Relaxed structures from a DFT study of F on Se's site beside a vacancy of Se across the layer in free-standing monolayer 2H-WSe2

They can include metastable forms and reference structures, such as a clean host or a free molecule. Learned potentials proposed many of the starting structures, and made any amorphous part.

A slab (FSe70W36, charge +2, net moment 1 μB), relaxed in r2SCAN+rVV10:
107
Lattice="19.7951 0 0 -9.8975 17.143 0 0 0 19" pbc="T T F"
Se 6.559 1.907 7.83
Se 9.897 1.91 7.829
Se 13.238 1.91 7.832
Se 1.601 4.64 7.847
Se 4.923 4.749 7.829
Se 14.868 4.748 7.837
Se 8.242 4.759 7.825
Se 11.555 4.755 7.827
Se -3.286 7.578 7.83
Se -0.003 7.568 7.841
Se 3.286 7.581 7.83
Se 6.591 7.61 7.822
Se 9.896 7.62 7.823
Se 13.206 7.613 7.825
Se -4.954 10.475 7.828
Se -1.647 10.46 7.83
Se 1.649 10.458 7.828
Se 4.95 10.476 7.829
Se 8.252 10.485 7.824
Se 11.544 10.482 7.825
Se -3.314 13.337 7.83
Se -0.001 13.335 7.83
Se 3.316 13.341 7.83
Se -6.621 13.365 7.831
Se 6.622 13.363 7.834
Se 9.895 13.363 7.83
Se -4.992 16.216 7.833
Se -1.66 16.2 7.832
Se 1.663 16.196 7.834
Se 4.99 16.218 7.843
Se 3.176 1.921 7.851
Se 16.62 1.92 7.854
Se -1.602 4.642 7.851
Se -8.326 16.288 7.851
Se 8.328 16.29 7.85
W 3.244 0.029 9.51
W 6.571 0.005 9.495
W 9.9 0.007 9.493
W 13.218 0.013 9.499
W 16.558 0.031 9.515
W 0 0.197 9.514
W -1.484 2.761 9.519
W 1.479 2.759 9.514
W 4.905 2.857 9.502
W 8.229 2.855 9.491
W 11.566 2.851 9.494
W 14.894 2.854 9.508
W 0.003 5.641 9.511
W -3.271 5.672 9.506
W 3.269 5.671 9.502
W 6.586 5.705 9.491
W 9.9 5.714 9.489
W 13.203 5.709 9.495
W -1.653 8.545 9.495
W 1.648 8.544 9.494
W -4.937 8.558 9.492
W 4.943 8.558 9.489
W 8.242 8.573 9.488
W 11.55 8.568 9.489
W -3.302 11.422 9.491
W 0.004 11.422 9.492
W 3.297 11.428 9.492
W 6.608 11.438 9.491
W 9.898 11.446 9.493
W 13.186 11.443 9.491
W -8.271 14.323 9.504
W -4.967 14.308 9.495
W -1.66 14.289 9.492
W 1.659 14.284 9.494
W 4.969 14.304 9.498
W 8.27 14.33 9.506
F -0.001 1.907 10.88
Se 3.207 1.927 11.169
Se 6.57 1.907 11.16
Se 9.895 1.911 11.155
Se 13.225 1.911 11.167
Se 16.59 1.926 11.178
Se -1.621 4.668 11.176
Se 1.623 4.664 11.174
Se 4.934 4.755 11.164
Se 8.244 4.76 11.155
Se 11.55 4.757 11.158
Se 14.857 4.756 11.166
Se -3.292 7.591 11.164
Se -0.002 7.583 11.158
Se 3.293 7.592 11.158
Se 6.593 7.613 11.156
Se 9.895 7.621 11.154
Se 13.203 7.617 11.158
Se -4.955 10.475 11.153
Se -1.648 10.464 11.155
Se 1.65 10.461 11.157
Se 4.95 10.474 11.152
Se 8.251 10.48 11.157
Se 11.545 10.478 11.156
Se -3.312 13.335 11.155
Se -0.002 13.334 11.155
Se 3.312 13.337 11.159
Se 9.896 13.349 11.168
Se -6.614 13.354 11.16
Se 6.617 13.35 11.161
Se -4.979 16.209 11.166
Se -1.658 16.198 11.155
Se 1.658 16.194 11.157
Se 4.978 16.21 11.165
Se -8.315 16.259 11.171
Se 8.32 16.261 11.176

A slab (FSe70W36, charge +1), relaxed in r2SCAN+rVV10:
107
Lattice="19.7951 0 0 -9.8975 17.143 0 0 0 19" pbc="T T F"
Se 6.56 1.909 7.834
Se 9.898 1.907 7.832
Se 13.236 1.909 7.837
Se 4.927 4.748 7.833
Se 14.868 4.747 7.836
Se 8.241 4.758 7.827
Se 11.555 4.758 7.829
Se -3.285 7.581 7.835
Se 0 7.569 7.841
Se 3.285 7.582 7.833
Se 6.593 7.613 7.826
Se 9.898 7.618 7.825
Se 13.203 7.612 7.828
Se -4.952 10.473 7.831
Se -1.65 10.46 7.833
Se 1.65 10.461 7.832
Se 4.952 10.474 7.831
Se 8.249 10.483 7.828
Se 11.546 10.483 7.828
Se -3.312 13.339 7.833
Se 0 13.333 7.832
Se 3.313 13.34 7.834
Se -6.623 13.363 7.835
Se 6.622 13.363 7.835
Se 9.897 13.358 7.835
Se -4.991 16.213 7.841
Se -1.661 16.197 7.833
Se 1.663 16.197 7.834
Se 4.991 16.214 7.844
Se 3.175 1.921 7.852
Se 16.62 1.921 7.855
Se -1.603 4.643 7.854
Se 1.602 4.643 7.852
Se -8.326 16.288 7.853
Se 8.325 16.288 7.855
W 3.241 0.032 9.512
W 6.575 0.008 9.496
W 9.898 0.003 9.494
W 13.22 0.008 9.499
W 16.554 0.032 9.514
W 0 0.194 9.517
W -1.48 2.758 9.518
W 1.48 2.758 9.516
W 4.901 2.855 9.504
W 8.233 2.855 9.492
W 11.563 2.855 9.494
W 14.895 2.855 9.508
W 0 5.646 9.512
W -3.274 5.672 9.506
W 3.274 5.672 9.504
W 6.588 5.707 9.493
W 9.898 5.711 9.491
W 13.207 5.707 9.496
W -1.646 8.545 9.497
W 1.646 8.545 9.496
W -4.94 8.557 9.493
W 4.941 8.557 9.491
W 8.246 8.571 9.49
W 11.549 8.571 9.491
W -6.605 11.441 9.493
W -3.302 11.425 9.493
W 0 11.42 9.494
W 3.302 11.425 9.493
W 6.605 11.441 9.493
W 9.898 11.439 9.495
W -8.271 14.327 9.506
W -4.968 14.3 9.497
W -1.656 14.288 9.494
W 1.656 14.289 9.495
W 4.969 14.3 9.498
W 8.271 14.327 9.507
F 0 1.904 10.882
Se 3.205 1.927 11.171
Se 6.572 1.91 11.159
Se 9.897 1.908 11.155
Se 13.222 1.91 11.162
Se 16.591 1.927 11.175
Se -1.622 4.667 11.173
Se 1.624 4.667 11.171
Se 4.938 4.754 11.163
Se 8.244 4.759 11.156
Se 11.551 4.76 11.158
Se 14.858 4.755 11.167
Se -3.291 7.593 11.161
Se 0.001 7.584 11.161
Se 3.291 7.592 11.159
Se 6.595 7.615 11.155
Se 9.897 7.618 11.155
Se 13.2 7.616 11.157
Se -4.952 10.473 11.154
Se -1.651 10.464 11.156
Se 1.651 10.464 11.155
Se 4.952 10.472 11.153
Se 8.248 10.479 11.156
Se 11.547 10.479 11.157
Se -3.309 13.336 11.156
Se 0 13.332 11.156
Se 3.309 13.336 11.157
Se 9.898 13.345 11.166
Se -6.616 13.352 11.16
Se 6.616 13.351 11.161
Se -4.978 16.207 11.162
Se -1.659 16.196 11.156
Se 1.658 16.196 11.158
Se 4.978 16.206 11.164
Se -8.315 16.26 11.173
Se 8.316 16.259 11.174

A slab (FSe70W36, charge +1, net moment 2 μB), relaxed in r2SCAN+rVV10:
107
Lattice="19.7951 0 0 -9.8975 17.143 0 0 0 19" pbc="T T F"
Se 3.197 1.895 7.817
Se 6.564 1.902 7.82
Se 9.896 1.907 7.819
Se 13.236 1.915 7.826
Se 16.609 1.933 7.846
Se -1.62 4.647 7.848
Se 1.595 4.611 7.849
Se 4.915 4.742 7.818
Se 14.863 4.749 7.834
Se 8.239 4.759 7.813
Se 11.553 4.756 7.817
Se -3.288 7.578 7.825
Se -0.007 7.565 7.826
Se 3.279 7.578 7.814
Se 6.589 7.609 7.81
Se 9.893 7.62 7.812
Se 13.202 7.615 7.817
Se -4.955 10.473 7.818
Se -1.649 10.459 7.819
Se 1.65 10.456 7.815
Se 4.948 10.474 7.815
Se 8.249 10.489 7.811
Se 11.545 10.484 7.813
Se -3.307 13.332 7.82
Se 0 13.331 7.817
Se 3.314 13.343 7.815
Se -6.616 13.364 7.819
Se 6.625 13.369 7.815
Se 9.895 13.369 7.82
Se -4.973 16.202 7.821
Se -1.654 16.197 7.82
Se 1.666 16.196 7.819
Se 4.991 16.22 7.83
Se -8.291 16.284 7.818
Se 8.349 16.312 7.85
W 3.274 0.015 9.498
W 6.579 -0.002 9.485
W 9.904 0.001 9.481
W 13.216 0.012 9.487
W 16.547 0.043 9.5
W 0.082 0.217 9.489
W 1.502 2.673 9.487
W -1.542 2.79 9.544
W 4.905 2.846 9.489
W 8.23 2.857 9.479
W 11.558 2.852 9.483
W 14.889 2.856 9.506
W -0.011 5.648 9.498
W 3.268 5.672 9.489
W 6.58 5.701 9.477
W 9.896 5.712 9.478
W 13.199 5.713 9.487
W 16.514 5.677 9.505
W -1.649 8.547 9.485
W 1.641 8.541 9.479
W -4.94 8.561 9.482
W 4.937 8.554 9.474
W 8.239 8.576 9.474
W 11.545 8.572 9.478
W -6.607 11.445 9.479
W -3.302 11.42 9.481
W 0.004 11.419 9.479
W 3.298 11.43 9.475
W 6.603 11.445 9.474
W 9.899 11.446 9.478
W -8.263 14.328 9.489
W -4.958 14.299 9.484
W -1.653 14.288 9.481
W 1.656 14.284 9.479
W 4.971 14.301 9.481
W 8.268 14.335 9.49
F -0.024 1.916 10.865
Se 6.574 1.905 11.147
Se 9.892 1.907 11.143
Se 1.616 4.645 11.139
Se 4.926 4.75 11.147
Se 8.238 4.761 11.142
Se 11.545 4.759 11.147
Se -0.001 7.58 11.147
Se 3.287 7.589 11.144
Se 6.59 7.612 11.138
Se 9.889 7.621 11.14
Se 13.197 7.622 11.147
Se -4.956 10.476 11.142
Se -1.647 10.464 11.144
Se 1.653 10.459 11.14
Se 4.949 10.473 11.133
Se 8.247 10.486 11.139
Se 11.543 10.483 11.142
Se -3.304 13.33 11.144
Se 0.001 13.329 11.142
Se 3.313 13.337 11.141
Se -6.613 13.354 11.147
Se 6.619 13.356 11.146
Se 9.894 13.355 11.147
Se -1.651 16.195 11.145
Se 1.661 16.191 11.145
Se 4.98 16.207 11.147
Se 8.331 16.277 11.141
Se 3.221 1.914 11.163
Se 13.215 1.91 11.155
Se 16.555 1.914 11.19
Se -1.629 4.705 11.186
Se 14.848 4.759 11.163
Se -3.294 7.599 11.154
Se -4.963 16.196 11.159
Se -8.295 16.253 11.163

A slab (FSe70W36, net moment 1 μB), relaxed in r2SCAN+rVV10:
107
Lattice="19.7951 0 0 -9.8975 17.143 0 0 0 19" pbc="T T F"
Se 3.194 1.895 7.823
Se 6.563 1.905 7.826
Se 9.899 1.907 7.824
Se 13.234 1.914 7.833
Se 4.919 4.742 7.823
Se 8.239 4.756 7.817
Se 11.554 4.759 7.823
Se 14.865 4.751 7.84
Se -3.288 7.579 7.834
Se -0.004 7.563 7.833
Se 3.277 7.574 7.818
Se 6.589 7.61 7.811
Se 9.897 7.618 7.814
Se 13.203 7.613 7.823
Se -4.95 10.472 7.823
Se -1.65 10.456 7.824
Se 1.648 10.457 7.818
Se 4.95 10.473 7.812
Se 8.249 10.487 7.809
Se 11.547 10.485 7.814
Se -3.307 13.334 7.824
Se 0.001 13.33 7.82
Se 3.311 13.341 7.816
Se -6.617 13.363 7.823
Se 6.624 13.372 7.813
Se 9.899 13.368 7.818
Se -4.972 16.204 7.829
Se -1.656 16.195 7.825
Se 1.664 16.199 7.823
Se 4.991 16.22 7.829
Se -8.294 16.288 7.821
Se 16.606 1.937 7.853
Se -1.622 4.646 7.856
Se 1.594 4.613 7.858
Se 8.345 16.313 7.853
W 3.27 0.017 9.503
W 6.583 0.002 9.489
W 9.9 0.001 9.485
W 13.219 0.007 9.489
W 16.542 0.044 9.501
W 0.08 0.219 9.491
W 1.504 2.674 9.496
W -1.537 2.787 9.548
W 4.9 2.846 9.494
W 8.233 2.854 9.483
W 11.558 2.856 9.488
W 14.885 2.858 9.511
W -0.015 5.647 9.505
W 3.27 5.668 9.493
W 6.584 5.705 9.479
W 9.893 5.712 9.48
W 13.201 5.711 9.493
W 16.514 5.677 9.512
W -1.645 8.546 9.491
W 1.644 8.544 9.482
W -4.943 8.561 9.488
W 4.935 8.556 9.473
W 8.243 8.574 9.472
W 11.546 8.575 9.479
W -6.604 11.443 9.48
W -3.299 11.423 9.485
W 0.001 11.418 9.481
W 3.301 11.425 9.474
W 6.603 11.447 9.47
W 9.898 11.445 9.475
W -8.265 14.333 9.489
W -4.96 14.296 9.487
W -1.651 14.285 9.484
W 1.657 14.287 9.48
W 4.967 14.302 9.479
W 8.271 14.333 9.487
F -0.02 1.914 10.873
Se 6.573 1.908 11.149
Se 9.894 1.906 11.146
Se 1.617 4.648 11.144
Se 4.932 4.752 11.148
Se 8.238 4.76 11.144
Se 3.288 7.589 11.144
Se 6.59 7.617 11.136
Se 9.891 7.623 11.139
Se 13.194 7.622 11.15
Se -4.954 10.477 11.145
Se -1.647 10.464 11.147
Se 1.654 10.463 11.139
Se 4.953 10.474 11.131
Se 8.245 10.485 11.133
Se 11.542 10.486 11.141
Se -3.304 13.333 11.147
Se 0.005 13.329 11.143
Se 3.312 13.335 11.138
Se -6.616 13.353 11.146
Se 6.618 13.358 11.14
Se 9.896 13.353 11.143
Se -1.652 16.192 11.147
Se 1.66 16.192 11.146
Se 4.981 16.203 11.149
Se 8.328 16.274 11.139
Se 3.221 1.913 11.169
Se 13.213 1.906 11.157
Se 16.554 1.915 11.19
Se -1.631 4.701 11.191
Se 11.543 4.761 11.15
Se 14.848 4.759 11.169
Se -3.294 7.602 11.158
Se 0.004 7.581 11.152
Se -4.962 16.196 11.158
Se -8.299 16.254 11.165

A slab (FSe70W36, charge +1), relaxed in HSE06:
107
Lattice="19.7233 0 0 -9.8616 17.0809 0 0 0 19" pbc="T T F"
Se 6.536 1.902 7.838
Se 9.861 1.9 7.833
Se 13.186 1.902 7.837
Se 4.909 4.731 7.837
Se 8.21 4.741 7.829
Se 11.513 4.741 7.828
Se 14.815 4.731 7.836
Se 0 7.542 7.848
Se -3.273 7.555 7.838
Se 3.272 7.555 7.84
Se 6.568 7.585 7.829
Se 9.862 7.591 7.826
Se 13.155 7.586 7.829
Se -4.933 10.436 7.834
Se -1.643 10.422 7.837
Se 1.644 10.423 7.837
Se 4.933 10.436 7.834
Se 8.219 10.445 7.829
Se 11.504 10.445 7.829
Se -6.597 13.314 7.838
Se -3.299 13.291 7.837
Se 0 13.284 7.836
Se 3.299 13.291 7.837
Se 6.598 13.314 7.838
Se 9.862 13.309 7.836
Se -1.656 16.138 7.836
Se 1.656 16.138 7.836
Se -4.972 16.154 7.847
Se 4.972 16.154 7.846
Se 3.165 1.914 7.862
Se 16.559 1.914 7.86
Se -1.597 4.629 7.861
Se 1.597 4.628 7.862
Se -8.294 16.229 7.861
Se 8.295 16.228 7.861
W 3.232 0.031 9.517
W 6.553 0.008 9.498
W 9.862 0.002 9.493
W 13.17 0.008 9.497
W 16.491 0.031 9.516
W 0 0.188 9.524
W -1.48 2.752 9.523
W 1.48 2.752 9.525
W 4.884 2.846 9.507
W 8.204 2.845 9.491
W 11.52 2.845 9.49
W 14.839 2.846 9.504
W 0 5.627 9.518
W -3.264 5.652 9.506
W 3.263 5.651 9.507
W 6.564 5.687 9.493
W 9.862 5.691 9.488
W 13.159 5.687 9.492
W -4.923 8.527 9.492
W -1.641 8.515 9.499
W 1.64 8.516 9.499
W 4.923 8.527 9.492
W 8.216 8.54 9.488
W 11.507 8.54 9.488
W -6.581 11.399 9.492
W -3.29 11.385 9.494
W 0 11.379 9.495
W 3.29 11.384 9.494
W 6.581 11.399 9.492
W 9.862 11.398 9.492
W -4.949 14.248 9.498
W -1.65 14.236 9.495
W 1.65 14.236 9.494
W 4.949 14.248 9.498
W -8.242 14.274 9.506
W 8.242 14.273 9.505
F -0.001 1.897 10.878
Se 9.862 1.902 11.149
Se 9.862 7.59 11.149
Se -4.935 10.435 11.15
Se 3.2 1.921 11.174
Se 6.552 1.903 11.157
Se 13.172 1.903 11.156
Se 16.522 1.921 11.172
Se -1.622 4.655 11.173
Se 1.621 4.655 11.174
Se 4.923 4.738 11.163
Se 8.215 4.743 11.151
Se 11.508 4.743 11.15
Se 14.801 4.738 11.161
Se -3.282 7.567 11.158
Se 0 7.56 11.162
Se 3.281 7.567 11.158
Se 6.572 7.588 11.152
Se 13.151 7.588 11.151
Se -1.645 10.427 11.154
Se 1.645 10.428 11.155
Se 4.935 10.435 11.15
Se 8.219 10.441 11.151
Se 11.504 10.44 11.151
Se -6.592 13.301 11.157
Se -3.296 13.287 11.154
Se 0 13.284 11.153
Se 3.297 13.288 11.154
Se 6.592 13.302 11.157
Se 9.861 13.294 11.162
Se -4.956 16.145 11.162
Se -1.651 16.137 11.154
Se 1.651 16.137 11.153
Se 4.956 16.146 11.161
Se -8.282 16.194 11.173
Se 8.282 16.193 11.172

A slab (FSe70W36, net moment 1 μB), relaxed in HSE06:
107
Lattice="19.7233 0 0 -9.8616 17.0809 0 0 0 19" pbc="T T F"
Se 3.183 1.887 7.83
Se 6.539 1.898 7.827
Se 9.862 1.899 7.822
Se 13.186 1.906 7.832
Se 4.903 4.726 7.824
Se 8.21 4.739 7.816
Se 11.512 4.742 7.82
Se 14.811 4.733 7.837
Se -0.002 7.538 7.833
Se 3.269 7.548 7.819
Se -3.276 7.554 7.832
Se 6.566 7.584 7.813
Se 9.861 7.592 7.814
Se 13.154 7.587 7.82
Se -4.932 10.436 7.823
Se -1.643 10.42 7.823
Se 1.644 10.421 7.819
Se 4.934 10.436 7.816
Se 8.221 10.449 7.813
Se 11.506 10.449 7.816
Se -6.593 13.316 7.828
Se -3.295 13.288 7.825
Se 0.003 13.283 7.821
Se 3.302 13.292 7.819
Se 6.602 13.323 7.819
Se 9.864 13.319 7.823
Se -4.955 16.146 7.834
Se -1.65 16.136 7.825
Se 1.659 16.139 7.823
Se -8.262 16.23 7.83
Se 4.975 16.16 7.833
Se 16.545 1.928 7.857
Se -1.616 4.631 7.858
Se 1.592 4.598 7.862
Se 8.317 16.25 7.861
W 3.26 0.016 9.508
W 6.56 0.003 9.487
W 9.865 0.001 9.48
W 13.171 0.007 9.486
W 16.483 0.04 9.503
W 0.08 0.212 9.5
W 1.505 2.67 9.502
W 4.884 2.838 9.492
W 8.204 2.844 9.479
W 11.516 2.846 9.482
W 14.83 2.849 9.505
W -0.011 5.631 9.503
W 3.262 5.649 9.49
W 6.562 5.684 9.476
W 9.858 5.692 9.475
W 13.154 5.69 9.486
W 16.453 5.659 9.506
W -4.925 8.531 9.482
W -1.639 8.517 9.486
W 1.639 8.515 9.479
W 4.919 8.525 9.472
W 8.214 8.543 9.471
W 11.505 8.544 9.475
W -6.58 11.401 9.479
W -3.286 11.383 9.481
W 0.002 11.378 9.478
W 3.291 11.384 9.473
W 6.581 11.405 9.472
W 9.864 11.403 9.476
W -4.94 14.245 9.487
W -1.644 14.234 9.481
W 1.652 14.236 9.478
W 4.95 14.25 9.48
W -8.235 14.28 9.491
W 8.244 14.278 9.49
W -1.538 2.782 9.551
F -0.02 1.91 10.866
Se 6.552 1.902 11.143
Se 9.86 1.9 11.137
Se 13.163 1.901 11.148
Se 1.615 4.64 11.141
Se 4.917 4.737 11.143
Se 8.211 4.743 11.136
Se 11.502 4.744 11.14
Se -3.283 7.576 11.148
Se 0.004 7.558 11.145
Se 3.278 7.563 11.138
Se 6.568 7.588 11.131
Se 9.857 7.594 11.133
Se 13.147 7.594 11.14
Se -4.934 10.438 11.137
Se -1.64 10.427 11.139
Se 1.648 10.426 11.133
Se 4.936 10.435 11.128
Se 8.218 10.445 11.131
Se 11.503 10.445 11.136
Se -6.59 13.303 11.143
Se -3.289 13.284 11.141
Se 0.006 13.281 11.136
Se 3.3 13.286 11.133
Se 6.594 13.307 11.138
Se 9.861 13.301 11.143
Se -1.644 16.134 11.141
Se 1.654 16.134 11.139
Se 4.96 16.144 11.145
Se 8.294 16.21 11.141
Se 3.216 1.909 11.169
Se 16.485 1.908 11.187
Se -1.628 4.694 11.186
Se 14.793 4.744 11.159
Se -4.939 16.136 11.157
Se -8.265 16.191 11.167

A slab (FSe70W36, charge -1), relaxed in r2SCAN+rVV10:
107
Lattice="19.7951 0 0 -9.8975 17.143 0 0 0 19" pbc="T T F"
Se 3.22 1.873 7.801
Se 6.569 1.901 7.826
Se 9.902 1.906 7.828
Se 13.235 1.914 7.838
Se 4.907 4.738 7.828
Se 8.234 4.756 7.819
Se 11.549 4.76 7.828
Se 14.856 4.756 7.845
Se -3.288 7.582 7.839
Se -0.008 7.563 7.837
Se 3.27 7.573 7.817
Se 6.582 7.612 7.816
Se 9.892 7.621 7.82
Se 13.199 7.617 7.828
Se -4.948 10.471 7.829
Se -1.647 10.453 7.83
Se 1.648 10.458 7.824
Se 4.948 10.476 7.818
Se 8.246 10.492 7.816
Se 11.545 10.49 7.819
Se -3.296 13.328 7.827
Se 0.008 13.329 7.826
Se 3.314 13.344 7.823
Se -6.61 13.359 7.826
Se 6.623 13.381 7.816
Se 9.898 13.379 7.827
Se -4.948 16.189 7.823
Se -1.644 16.19 7.827
Se 1.671 16.199 7.829
Se 4.995 16.226 7.835
Se -8.259 16.271 7.799
Se 16.605 1.952 7.858
Se -1.635 4.648 7.857
Se 1.572 4.589 7.877
Se 8.362 16.343 7.877
W 9.906 -0.001 9.489
W 13.222 0.007 9.497
W 16.524 0.07 9.51
W 0.181 0.235 9.487
W 1.529 2.583 9.485
W 4.902 2.834 9.492
W 8.233 2.852 9.484
W 11.558 2.857 9.492
W 14.879 2.867 9.517
W -0.049 5.657 9.512
W 3.258 5.671 9.492
W 6.578 5.703 9.479
W 9.888 5.713 9.483
W 13.193 5.716 9.497
W 16.504 5.681 9.518
W -1.643 8.547 9.498
W 1.641 8.543 9.486
W -4.944 8.562 9.492
W 4.927 8.556 9.476
W 8.237 8.577 9.476
W 11.543 8.579 9.483
W -6.602 11.442 9.484
W -3.295 11.421 9.49
W 0.003 11.418 9.488
W 3.301 11.428 9.48
W 6.6 11.455 9.475
W 9.897 11.451 9.479
W -8.251 14.335 9.491
W -4.948 14.29 9.489
W -1.644 14.282 9.489
W 1.66 14.288 9.487
W 4.969 14.307 9.485
W 8.265 14.341 9.49
W -6.595 17.139 9.498
W -3.303 17.139 9.489
W -1.548 2.804 9.564
F -0.067 1.943 10.881
Se 6.575 1.904 11.148
Se 9.894 1.907 11.148
Se 1.607 4.613 11.117
Se 4.919 4.746 11.141
Se 8.231 4.76 11.144
Se 3.281 7.584 11.148
Se 6.583 7.615 11.136
Se 9.886 7.625 11.141
Se -4.953 10.477 11.148
Se 1.655 10.461 11.144
Se 4.952 10.474 11.134
Se 8.243 10.49 11.135
Se 11.54 10.491 11.144
Se 0.01 13.328 11.149
Se 3.316 13.336 11.143
Se -6.61 13.352 11.148
Se 6.62 13.366 11.147
Se 9.896 13.365 11.141
Se 8.356 16.3 11.116
Se 3.241 1.889 11.18
Se 13.211 1.91 11.162
Se 16.54 1.926 11.198
Se -1.647 4.715 11.201
Se 11.537 4.763 11.153
Se 14.838 4.766 11.175
Se -3.298 7.604 11.163
Se 0.003 7.581 11.161
Se 13.189 7.626 11.153
Se -1.645 10.463 11.154
Se -3.296 13.329 11.151
Se -8.262 16.244 11.182
Se -4.942 16.186 11.162
Se -1.644 16.19 11.151
Se 1.664 16.193 11.153
Se 4.985 16.207 11.159

A slab (FSe70W36, charge -1, net moment 2 μB), relaxed in r2SCAN+rVV10:
107
Lattice="19.7951 0 0 -9.8975 17.143 0 0 0 19" pbc="T T F"
Se 3.157 1.908 7.846
Se 6.553 1.905 7.823
Se 9.898 1.907 7.824
Se 13.243 1.916 7.836
Se 4.909 4.736 7.823
Se 8.231 4.752 7.818
Se 11.551 4.757 7.823
Se 14.864 4.752 7.843
Se -3.287 7.586 7.833
Se -0.005 7.568 7.837
Se 3.27 7.573 7.819
Se 6.58 7.607 7.812
Se 9.891 7.614 7.812
Se 13.201 7.611 7.82
Se -4.946 10.47 7.816
Se -1.645 10.459 7.822
Se 1.65 10.461 7.818
Se 4.948 10.473 7.812
Se 8.243 10.481 7.806
Se 11.547 10.479 7.807
Se -6.606 13.348 7.805
Se -3.299 13.334 7.816
Se 0.008 13.334 7.817
Se 3.317 13.346 7.816
Se 6.622 13.37 7.809
Se 9.898 13.354 7.805
Se -8.274 16.249 7.788
Se -4.964 16.201 7.813
Se -1.651 16.196 7.82
Se 1.672 16.203 7.823
Se 5.004 16.231 7.834
Se 8.343 16.309 7.833
Se 16.643 1.958 7.887
Se 1.564 4.595 7.876
Se -1.62 4.66 7.873
W 0.128 0.194 9.447
W 6.583 0 9.482
W 9.904 0.001 9.482
W 13.225 0.009 9.49
W 16.56 0.045 9.507
W 1.397 2.63 9.504
W 4.896 2.848 9.494
W 8.225 2.848 9.481
W 11.559 2.854 9.487
W 14.886 2.866 9.518
W -0.025 5.669 9.524
W 3.266 5.667 9.49
W 6.574 5.701 9.478
W 9.888 5.709 9.478
W 13.198 5.712 9.491
W 16.503 5.694 9.517
W 1.642 8.55 9.485
W -4.944 8.565 9.483
W -1.645 8.554 9.492
W 4.928 8.556 9.473
W 8.238 8.57 9.47
W 11.544 8.572 9.474
W -6.601 11.439 9.471
W -3.297 11.426 9.478
W 0.004 11.424 9.479
W 3.303 11.43 9.474
W 6.602 11.447 9.468
W 9.896 11.438 9.466
W -8.255 14.307 9.467
W -4.956 14.293 9.474
W -1.647 14.286 9.478
W 1.662 14.291 9.479
W 4.973 14.307 9.478
W 8.279 14.33 9.47
W -6.628 17.136 9.481
W -1.489 2.829 9.596
Se 3.179 1.898 11.148
Se 6.563 1.9 11.148
Se 9.892 1.906 11.143
F -0.113 2.161 11.089
Se 1.609 4.646 11.148
Se 4.922 4.747 11.148
Se 8.231 4.756 11.14
Se 11.539 4.761 11.147
Se 3.283 7.586 11.145
Se 6.585 7.614 11.134
Se 9.887 7.621 11.135
Se 13.191 7.625 11.145
Se -4.954 10.481 11.138
Se -1.647 10.473 11.144
Se 1.656 10.47 11.139
Se 4.953 10.475 11.13
Se 8.245 10.483 11.129
Se 11.542 10.485 11.132
Se -6.611 13.349 11.136
Se -3.303 13.336 11.137
Se 0.008 13.334 11.14
Se 3.318 13.34 11.136
Se 9.899 13.349 11.128
Se 6.629 13.364 11.134
Se -8.292 16.243 11.147
Se -4.965 16.193 11.146
Se -1.652 16.192 11.141
Se 1.664 16.194 11.144
Se 4.993 16.208 11.148
Se 8.355 16.287 11.13
Se 13.215 1.908 11.159
Se 16.562 1.922 11.193
Se -1.653 4.741 11.212
Se 14.841 4.765 11.172
Se -3.3 7.617 11.159
Se 0.003 7.601 11.163

A slab (FSe70W36, charge -1), relaxed in HSE06:
107
Lattice="19.7233 0 0 -9.8616 17.0809 0 0 0 19" pbc="T T F"
Se 3.211 1.861 7.807
Se 6.545 1.893 7.828
Se 9.865 1.898 7.825
Se 13.186 1.907 7.835
Se 4.89 4.72 7.827
Se 8.203 4.738 7.816
Se 11.505 4.744 7.822
Se 14.801 4.74 7.839
Se -0.008 7.535 7.836
Se 3.259 7.544 7.819
Se -3.277 7.555 7.836
Se 6.559 7.584 7.815
Se 9.855 7.595 7.815
Se 13.15 7.592 7.822
Se -4.929 10.435 7.825
Se -1.64 10.416 7.827
Se 1.643 10.419 7.823
Se 4.932 10.438 7.818
Se 8.217 10.455 7.815
Se 11.503 10.454 7.816
Se -6.585 13.312 7.828
Se -3.284 13.281 7.827
Se 0.009 13.28 7.824
Se 3.304 13.295 7.823
Se 6.602 13.333 7.819
Se 9.863 13.332 7.827
Se -4.929 16.131 7.828
Se -1.638 16.131 7.827
Se 1.665 16.14 7.827
Se -8.224 16.215 7.806
Se 4.977 16.168 7.835
Se 16.545 1.945 7.861
Se -1.63 4.628 7.86
Se 1.567 4.57 7.885
Se 8.331 16.284 7.885
W 9.871 0 9.483
W 13.173 0.007 9.491
W 16.46 0.07 9.51
W 0.182 0.225 9.493
W 1.536 2.575 9.492
W 4.887 2.825 9.491
W 8.205 2.843 9.479
W 11.514 2.848 9.484
W 14.822 2.859 9.51
W -0.049 5.639 9.51
W 3.25 5.648 9.49
W 6.554 5.682 9.475
W 9.851 5.693 9.475
W 13.144 5.697 9.487
W 16.44 5.662 9.51
W -4.928 8.532 9.484
W -1.638 8.517 9.492
W 1.635 8.511 9.482
W 4.91 8.525 9.472
W 8.208 8.546 9.47
W 11.5 8.549 9.475
W -6.577 11.4 9.479
W -3.282 11.379 9.484
W 0.004 11.376 9.482
W 3.29 11.386 9.476
W 6.578 11.412 9.472
W 9.862 11.41 9.475
W -4.927 14.237 9.488
W -1.636 14.23 9.484
W 1.655 14.236 9.482
W -8.221 14.282 9.491
W 4.952 14.256 9.482
W 8.239 14.288 9.49
W -6.566 17.075 9.504
W -3.288 17.076 9.488
W -1.546 2.793 9.568
F -0.058 1.931 10.876
Se 6.556 1.898 11.142
Se 9.86 1.901 11.138
Se 1.603 4.603 11.116
Se 4.905 4.73 11.137
Se 8.203 4.744 11.135
Se 11.494 4.748 11.141
Se 3.27 7.557 11.14
Se 6.561 7.588 11.128
Se 9.851 7.598 11.13
Se 13.141 7.599 11.141
Se -4.934 10.438 11.138
Se -1.638 10.425 11.144
Se 1.65 10.423 11.135
Se 4.935 10.436 11.127
Se 8.215 10.451 11.128
Se 11.499 10.451 11.135
Se -6.584 13.3 11.142
Se -3.281 13.278 11.144
Se 0.011 13.279 11.14
Se 3.304 13.288 11.135
Se 6.596 13.317 11.14
Se 9.861 13.314 11.137
Se -1.634 16.13 11.144
Se 1.658 16.134 11.143
Se 8.32 16.237 11.116
Se 3.24 1.883 11.182
Se 13.16 1.905 11.151
Se 16.47 1.921 11.193
Se -1.647 4.705 11.194
Se 14.779 4.752 11.164
Se -3.288 7.578 11.151
Se 0.001 7.557 11.154
Se -4.917 16.124 11.161
Se 4.962 16.149 11.153
Se -8.228 16.179 11.182
